Relaxed structures: Hf4AuS8

Films of Hf4AuS8 with (001) faces were cut to different thicknesses. Each has the bulk's composition, and bare surfaces. Indices refer to the conventional cell of the ordered crystal (F-43m). The in-plane lattice was held at the bulk's, and all atoms relaxed.

The (001) surface of Hf4AuS8 (F-43m), 5.2 Å film, relaxed in PBEsol:
13
Lattice="7.3448 0 0 0 7.3448 0 0 0 15.7644" pbc="T T F"
S 3.672 1.692 6.411
S 3.672 5.653 6.411
S 0 1.686 6.5
S 0 5.659 6.5
Hf 1.959 0 6.875
Hf 5.386 0 6.875
Au 3.672 3.672 7.882
Hf 0 1.959 8.889
Hf 0 5.386 8.889
S 1.686 0 9.264
S 5.659 0 9.264
S 1.692 3.672 9.353
S 5.653 3.672 9.353

The (001) surface of Hf4AuS8 (F-43m), 10.4 Å film, relaxed in PBEsol:
26
Lattice="7.3448 0 0 0 7.3448 0 0 0 20.958" pbc="T T F"
S 3.672 1.468 6.21
S 3.672 5.877 6.21
Au 3.672 3.672 6.615
S 0 1.717 6.706
S 0 5.628 6.706
Hf 1.8 0 6.984
Hf 5.544 0 6.984
S 1.764 3.672 9.155
S 5.581 3.672 9.155
Hf 0 1.888 9.296
Hf 0 5.457 9.296
S 1.781 0 9.36
S 5.564 0 9.36
S 3.672 1.891 11.597
S 3.672 5.454 11.597
Hf 1.784 3.672 11.662
Hf 5.56 3.672 11.662
S 0 1.908 11.803
S 0 5.436 11.803
Hf 3.672 1.872 13.974
Hf 3.672 5.473 13.974
Au 0 0 14.343
S 1.955 3.672 14.252
S 5.389 3.672 14.252
S 2.204 0 14.748
S 5.141 0 14.748

The (001) surface of Hf4AuS8 (F-43m), 15.6 Å film, relaxed in PBEsol:
39
Lattice="7.3448 0 0 0 7.3448 0 0 0 26.1515" pbc="T T F"
S 3.672 1.568 6.332
S 3.672 5.777 6.332
S 0 1.703 6.719
S 0 5.642 6.719
Hf 1.853 0 7.002
Hf 5.491 0 7.002
Au 3.672 3.672 7.348
S 1.796 3.672 9.216
S 5.549 3.672 9.216
Hf 0 1.913 9.277
Hf 0 5.432 9.277
S 1.776 0 9.377
S 5.569 0 9.377
S 3.672 1.87 11.817
S 0 1.98 11.756
Hf 1.916 3.672 11.802
Hf 5.429 3.672 11.802
S 0 5.365 11.756
S 3.672 5.475 11.817
Au 0 0 13.076
Hf 3.672 1.916 14.35
S 1.87 3.672 14.335
S 5.475 3.672 14.335
Hf 3.672 5.429 14.35
S 1.98 0 14.395
S 5.365 0 14.395
S 0 1.776 16.775
S 0 5.569 16.775
Hf 1.913 0 16.875
Hf 5.432 0 16.875
S 3.672 1.796 16.935
S 3.672 5.549 16.935
Au 3.672 3.672 18.804
Hf 0 1.853 19.15
Hf 0 5.491 19.15
S 1.703 0 19.432
S 5.642 0 19.432
S 1.568 3.672 19.819
S 5.777 3.672 19.819
